Relaxed structures from a DFT study of interstitial C near the interface of SiO2 on 4H-SiC(1-100)

They can include metastable forms and reference structures, such as a clean host or a free molecule. Learned potentials proposed many of the starting structures, and made any amorphous part.

A periodic cell (C161H8O138Si224, charge +2), relaxed in HSE06:
531
Lattice="12.3112 10.0772 0 -12.3112 10.0772 0 -0.1149 0.7693 25.09" pbc="T T T"
Si -4.682 5.168 0.195
Si 4.533 5.279 0.184
C -4.54 7.073 0.209
C 7.769 7.072 0.209
C -7.698 7.193 0.169
C 4.612 7.192 0.165
H -9.268 10.027 0.188
H 3.038 10.028 0.188
Si -4.682 15.245 0.197
Si 4.532 15.357 0.186
Si 1.484 5.291 0.325
C 1.495 7.18 0.253
Si 1.485 15.37 0.325
C 1.497 17.26 0.253
Si -1.559 5.144 0.367
C -1.563 7.036 0.381
Si -1.558 15.221 0.366
C -1.564 17.113 0.379
Si 3.033 2.784 1.132
C -3.156 4.541 1.144
Si -9.248 7.761 1.141
Si -6.138 7.771 1.064
Si 3.062 7.761 1.138
Si 6.17 7.771 1.061
Si 6.1 12.769 1.149
Si 3.031 12.863 1.131
C -3.155 14.618 1.142
C -6.231 14.654 1.063
C 6.08 14.655 1.063
Si -0.012 2.648 1.17
Si -3.122 2.697 1.24
C -0.006 4.534 1.187
C 3.04 4.676 1.195
Si -3.092 7.756 1.211
Si -0.025 7.758 1.195
Si 9.219 7.757 1.209
C -9.262 9.629 1.212
C -0.071 9.636 1.211
C 3.047 9.629 1.212
C -6.137 9.654 1.177
C -3.114 9.652 1.2
C 6.172 9.655 1.174
C 9.197 9.653 1.197
Si -0.01 12.724 1.17
Si -6.209 12.769 1.151
Si -3.121 12.773 1.242
C -0.005 14.611 1.186
C 3.039 14.755 1.197
Si -0.025 17.836 1.193
C -0.072 19.714 1.21
C 1.534 2.086 2.04
Si -10.807 10.27 2.049
Si -7.712 10.279 2.03
Si 4.597 10.28 2.03
C -7.756 12.178 2.015
C 1.533 12.163 2.044
C 4.554 12.179 2.014
C -1.563 2.08 2.084
Si -4.641 10.266 2.102
Si -1.582 10.262 2.108
Si 1.503 10.271 2.053
Si 7.668 10.267 2.099
Si 10.727 10.263 2.105
C -4.674 12.162 2.082
C -1.562 12.156 2.084
C 7.636 12.163 2.078
Si -6.197 5.217 2.88
Si -3.128 5.211 2.923
Si 6.114 5.217 2.877
C -6.157 7.116 2.865
C 3.057 7.138 2.928
C 6.152 7.116 2.861
Si -3.127 15.288 2.921
C 3.058 17.215 2.93
Si -0.025 5.2 2.954
Si 3.048 5.252 2.953
C -3.099 7.107 2.962
C -0.022 7.1 2.955
Si -0.024 15.277 2.953
Si 3.048 15.327 2.956
C -3.1 17.184 2.959
C -0.021 17.177 2.952
Si -1.566 2.704 3.839
Si 1.516 2.707 3.816
C -4.665 4.594 3.81
C -1.58 4.59 3.825
C 1.514 4.596 3.848
C 4.589 4.599 3.809
Si -4.643 7.734 3.818
Si -1.559 7.73 3.844
Si 1.515 7.747 3.829
Si 7.666 7.735 3.812
Si -7.703 7.751 3.787
Si 4.607 7.753 3.783
C -10.808 9.633 3.829
C -7.712 9.639 3.813
C 1.502 9.635 3.834
C 4.597 9.641 3.813
Si -7.738 12.786 3.799
Si -4.656 12.782 3.835
Si -1.564 12.78 3.838
Si 1.515 12.783 3.823
Si 4.571 12.787 3.801
Si 7.652 12.784 3.832
C -4.664 14.67 3.806
C -1.58 14.667 3.822
C 4.588 14.677 3.813
Si -1.56 17.808 3.838
Si 1.517 17.822 3.827
C -4.639 9.623 3.86
C -1.571 9.619 3.866
C 7.67 9.623 3.855
C 10.739 9.62 3.862
C 1.514 14.672 3.851
Si -0.028 0.184 4.721
C -0.025 2.081 4.717
Si -9.261 10.259 4.696
Si -6.184 10.263 4.709
Si -3.102 10.257 4.737
Si -0.029 10.261 4.73
Si 3.049 10.262 4.701
Si 6.125 10.265 4.708
Si 9.204 10.259 4.732
C -9.266 12.156 4.701
C -6.2 12.156 4.699
C -3.105 12.154 4.72
C -0.03 12.158 4.723
C 3.045 12.157 4.707
C 6.112 12.158 4.694
C 9.201 12.156 4.718
Si -4.652 5.226 5.587
Si -1.574 5.225 5.598
Si 1.504 5.228 5.613
Si 4.589 5.229 5.576
C -7.711 7.123 5.578
C -4.64 7.118 5.6
C -1.563 7.114 5.62
C 1.51 7.121 5.616
C 4.598 7.124 5.574
C 7.667 7.117 5.592
Si -4.649 15.303 5.579
Si -1.571 15.302 5.593
Si 1.505 15.301 5.619
Si 4.589 15.303 5.584
C -1.563 17.192 5.613
C 1.512 17.195 5.613
Si -0.034 2.708 6.482
C -3.106 4.595 6.486
C -0.042 4.596 6.503
C 3.052 4.595 6.489
Si -6.177 7.743 6.473
Si -3.1 7.741 6.494
Si -0.032 7.743 6.507
Si 3.058 7.745 6.477
Si 6.132 7.747 6.465
C -9.266 9.627 6.479
C -6.18 9.632 6.486
C -3.095 9.629 6.511
C -0.033 9.63 6.51
C 3.044 9.631 6.485
C 6.129 9.633 6.483
C 9.211 9.631 6.503
Si -9.274 12.783 6.46
Si -6.19 12.78 6.458
Si -3.096 12.782 6.482
Si -0.039 12.782 6.492
Si 3.039 12.781 6.472
Si 6.12 12.782 6.455
Si 9.203 12.784 6.482
C -6.19 14.667 6.46
C -3.104 14.671 6.478
C -0.046 14.671 6.504
C 3.051 14.672 6.499
C 6.12 14.669 6.468
Si -3.104 17.821 6.481
Si -0.03 17.817 6.498
Si 3.059 17.815 6.478
C -0.031 19.706 6.499
Si -7.726 10.256 7.345
C -7.739 12.152 7.331
C -4.64 12.154 7.339
C 4.585 12.155 7.328
C 7.66 12.158 7.349
C -1.566 2.087 7.385
C 1.502 2.078 7.366
Si -10.804 10.26 7.364
Si -4.636 10.259 7.363
Si -1.562 10.264 7.404
Si 1.505 10.261 7.379
Si 4.586 10.262 7.35
Si 7.668 10.266 7.362
Si 10.747 10.265 7.384
C -1.57 12.164 7.416
C 1.493 12.155 7.365
C -6.166 7.117 8.248
C 6.142 7.118 8.24
Si -6.186 15.306 8.211
Si -3.095 15.308 8.246
Si 6.12 15.3 8.23
Si -3.105 5.229 8.259
Si -0.051 5.228 8.279
Si 3.05 5.228 8.26
C -3.095 7.12 8.28
C -0.038 7.119 8.301
C 3.061 7.118 8.267
Si -0.052 15.299 8.281
Si 3.052 15.295 8.279
C -3.101 17.198 8.26
C -0.039 17.193 8.288
C 3.061 17.192 8.27
Si 1.491 2.701 9.123
C -4.656 4.594 9.095
C 1.495 4.586 9.146
C 4.607 4.593 9.143
Si -7.691 7.727 9.134
Si -4.633 7.743 9.149
Si 4.619 7.741 9.128
Si 7.675 7.755 9.131
C -7.721 9.618 9.118
C -4.627 9.63 9.142
C 4.592 9.618 9.121
C 7.678 9.636 9.138
Si -7.742 12.784 9.069
Si -4.63 12.788 9.083
Si 1.482 12.77 9.129
Si 4.587 12.78 9.076
Si 7.653 12.785 9.11
C -4.65 14.673 9.079
Si 1.513 17.814 9.143
Si -1.582 2.717 9.154
C -1.583 4.607 9.216
Si -1.578 7.749 9.199
Si 1.516 7.744 9.151
C -10.811 9.628 9.151
C -1.56 9.638 9.194
C 1.498 9.627 9.165
C 10.751 9.633 9.168
Si -1.568 12.788 9.204
C -1.592 14.681 9.22
C 1.485 14.662 9.152
C 4.606 14.67 9.167
Si -1.583 17.821 9.169
C -6.191 12.139 9.881
C 3.048 12.121 9.914
Si -9.256 10.227 9.994
Si 3.058 10.225 10.012
Si -6.179 10.25 9.966
Si 6.125 10.266 9.984
Si 9.212 10.273 10.033
C -9.278 12.129 9.987
C 6.105 12.146 9.954
C 9.189 12.155 10.008
C -0.031 2.088 10.065
Si -3.102 10.275 10.054
Si -0.025 10.264 10.097
C -3.143 12.16 10.063
C -0.022 12.17 10.12
Si -0.031 20.335 10.057
Si -4.661 5.229 10.837
Si -4.645 15.336 10.8
Si 1.496 5.233 10.899
Si 4.649 5.243 10.915
C -7.643 7.112 10.924
C -4.624 7.13 10.939
C 1.532 7.116 10.931
C 4.664 7.121 10.919
C 7.685 7.143 10.918
Si 1.48 15.305 10.913
C 1.517 17.202 10.926
Si -1.598 5.262 11.021
C -1.592 7.153 11.029
Si -1.593 15.333 11.02
Si 4.648 15.29 10.973
C -1.607 17.224 10.982
Si -6.214 12.78 11.558
Si 3.03 12.776 11.608
C 3.063 4.575 11.72
C -6.169 9.666 11.739
Si -9.225 12.803 11.692
Si 6.061 12.752 11.704
C 3.031 14.666 11.739
Si -0.111 2.759 11.805
C -3.188 4.561 11.783
Si -0.005 7.747 11.831
Si 3.115 7.693 11.778
Si -6.13 7.788 11.824
Si 6.18 7.812 11.813
C -9.231 9.573 11.78
C 3.073 9.563 11.802
C 6.136 9.678 11.754
C 9.22 9.694 11.829
Si -3.125 12.781 11.842
Si 9.188 12.76 11.77
C -3.207 14.641 11.784
C 6.21 14.625 11.848
C -6.105 14.659 11.794
Si -0.039 17.815 11.794
Si 3.114 17.75 11.76
C -0.021 4.625 11.917
Si -3.146 7.825 11.89
C -0.021 9.616 11.903
C -3.108 9.719 11.855
Si -0.021 12.829 11.926
C -0.052 14.726 11.929
Si -3.136 17.899 11.857
C -0.029 19.692 11.868
C -7.714 12.147 12.507
C 1.536 2.017 12.649
Si -7.697 10.252 12.619
C 4.51 12.169 12.587
C 7.599 12.195 12.628
C -1.583 2.078 12.687
Si -10.751 10.097 12.664
Si 1.569 10.227 12.699
Si -4.694 10.325 12.679
Si 4.591 10.281 12.651
Si 7.644 10.329 12.66
C 1.607 12.133 12.655
C -4.828 12.222 12.665
C -1.594 12.171 12.734
Si -1.553 10.293 12.806
Si 10.749 10.28 12.784
O -3.612 4.942 13.132
O 3.305 6.886 13.225
O -3.634 14.927 13.168
O 3.277 17.004 13.22
O 0.062 7.042 13.321
O -0.081 17.179 13.301
Si 3.111 5.285 13.408
O 6.407 7.476 13.438
Si 2.984 15.41 13.443
O -5.939 7.519 13.458
O -3.358 7.584 13.52
Si 7.156 14.521 13.51
Si -5.221 14.694 13.464
O -3.338 17.616 13.485
Si 0.184 5.45 13.623
Si 0.077 15.583 13.617
H -1.639 2.497 13.701
H -1.62 12.55 13.765
O 2.117 12.613 13.93
O 7.322 12.91 13.863
O -5.482 12.996 13.89
C 1.434 2.276 13.955
H -7.679 9.865 14.042
O 1.69 5.049 14.143
H 4.643 9.828 14.055
Si 3.758 12.859 14.122
Si -7.39 12.971 14.052
O 4.294 4.406 14.165
O -10.573 9.681 14.206
O -4.742 9.741 14.194
O 1.73 9.738 14.232
O 7.617 9.712 14.169
O 1.56 15.335 14.184
Si -4.675 8.105 14.348
Si 7.672 8.091 14.328
O 3.998 14.484 14.312
O -1.505 9.833 14.374
O 10.848 9.851 14.359
O -0.804 5.049 14.825
O -5.68 5.121 14.837
O -0.928 15.169 14.806
O -5.603 15.289 14.877
O 1.277 2.413 15.068
O -7.895 12.216 15.352
O 4.19 12.172 15.489
O 2.784 7.764 15.741
Si 1.753 9.025 15.679
O 2.798 17.785 15.749
Si 1.773 19.038 15.669
O -4.671 7.843 15.937
O 7.677 7.828 15.923
Si -1.132 9.426 15.906
O 0.241 18.599 15.95
Si -1.109 19.508 15.896
O 0.229 8.54 15.958
Si -0.923 4.68 16.404
O 5.073 6.467 16.434
Si -0.972 14.766 16.376
Si 6.134 15.228 16.373
Si -6.178 15.334 16.402
O -1.254 3.101 16.492
O -7.212 6.397 16.463
O -1.293 13.183 16.459
O -2.364 8.688 16.607
O -2.35 18.792 16.595
O -9.991 10.099 16.692
Si -8.303 7.506 16.833
Si 3.979 7.578 16.833
O 2.271 10.111 16.77
O -0.803 10.712 16.799
O 11.571 10.711 16.783
Si -8.071 12.926 16.834
Si 4.199 12.936 16.919
O -6.82 13.925 16.874
O 2.947 3.784 17.011
O -7.662 9.01 17.039
O 5.502 13.862 16.955
O -2.139 5.465 17.091
O 4.619 9.069 17.079
O 2.962 13.96 17.091
O 0.451 15.018 17.139
O -2.192 15.535 17.083
O 0.503 4.915 17.167
O -4.834 5.248 17.208
Si 8.52 8.377 17.246
Si -3.808 8.36 17.254
O -4.894 15.387 17.312
Si -0.602 2.031 17.516
Si -0.607 12.126 17.477
Si -8.682 10.136 17.667
Si 3.585 10.18 17.731
O 0.944 12.516 17.694
O 0.937 2.417 17.826
O -8.078 11.636 17.798
Si 1.54 14.016 17.838
Si 1.576 3.902 17.866
O 4.17 11.675 17.936
Si -3.485 5.528 18
O -4.53 9.643 17.982
O 7.788 9.653 17.969
Si -3.492 15.633 18.037
O 3.269 7.138 18.218
O 3.279 17.202 18.227
O -3.634 7.133 18.328
O -3.604 17.244 18.34
O -1.316 2.106 18.944
O -1.258 12.236 18.938
O -3.411 4.369 19.142
O -9.08 9.626 19.144
O 3.209 9.619 19.2
O -3.413 14.458 19.16
O 1.918 4.337 19.376
O 1.818 14.412 19.373
Si -4.285 10.216 19.52
Si 8.023 10.219 19.514
Si 3.351 8.042 19.567
Si -8.958 8.052 19.558
O -2.717 9.798 19.641
O 9.589 9.793 19.642
O -4.415 11.879 19.785
O 7.904 11.877 19.794
O 4.83 7.786 20.145
O -7.487 7.812 20.158
Si -3.747 13.34 20.328
Si 8.568 13.344 20.321
O -0.601 8.18 20.362
O -0.609 18.266 20.364
Si -1.03 2.178 20.541
O 2.098 7.644 20.471
O -5.294 9.335 20.487
O 7.012 9.33 20.473
Si -1.021 12.259 20.542
O 2.085 17.761 20.454
Si -1.627 9.39 20.762
Si -1.639 19.47 20.769
Si 1.249 4.348 20.858
Si 1.22 14.435 20.875
O 0.221 3.104 20.952
O 0.435 5.748 21.019
O 0.2 13.19 21.021
O 0.428 15.847 21.041
O -2.392 2.832 21.106
Si 0.63 7.359 21.07
Si -6.196 8.089 21.086
Si 6.114 8.083 21.077
O -0.772 10.741 21.053
O 11.526 10.744 21.073
O -2.4 12.886 21.1
Si 0.627 17.455 21.072
O -5.378 6.697 21.254
O 6.937 6.693 21.253
O -4.528 14.274 21.436
O 7.786 14.282 21.426
O 2.445 4.142 21.958
O -2.616 8.982 21.964
O 9.682 8.981 21.966
O 2.443 14.237 21.951
Si -4.511 5.662 22.17
Si -4.513 15.736 22.174
O -3.072 6.438 22.36
O -3.073 16.51 22.364
O -6.82 8.36 22.543
O 5.484 8.358 22.531
O 0.638 7.885 22.584
O 0.639 17.982 22.584
Si -2.928 7.897 23.085
O -9.371 8.981 23.141
O 2.936 8.976 23.139
Si -2.933 17.971 23.086
Si 2.747 4.507 23.506
Si 2.746 14.59 23.502
Si -7.834 8.939 23.633
Si 4.474 8.937 23.626
O -4.993 5.475 23.72
Si 1.407 8.789 23.659
O -11.544 10.305 23.706
O 0.759 10.295 23.702
O -4.997 15.551 23.723
Si 1.412 18.875 23.663
O 4.094 5.419 23.769
O -7.341 10.5 23.762
O 4.969 10.497 23.758
O 4.094 15.5 23.769
O 1.461 5.416 23.92
O -4.299 8.243 23.929
O 8.006 8.24 23.928
O -1.817 10.947 23.916
O 10.494 10.947 23.916
O -4.661 10.978 23.883
O 7.649 10.979 23.882
O 1.461 15.5 23.919
H -1.625 5.497 24.046
H -1.622 15.574 24.046
O -1.656 8.115 24.069
O -1.66 18.192 24.067
Si -0.329 1.037 24.583
O 2.863 3.262 24.58
Si -0.328 11.111 24.583
Si -6.134 11.197 24.574
Si 6.174 11.197 24.571
Si -3.239 11.284 24.623
Si 9.071 11.285 24.621
O 2.859 13.345 24.578
O -0.092 2.653 24.785
O -0.089 12.726 24.786
O -6.346 12.804 24.766
O 5.961 12.804 24.764
O -3.229 12.904 24.834
O 9.084 12.905 24.833
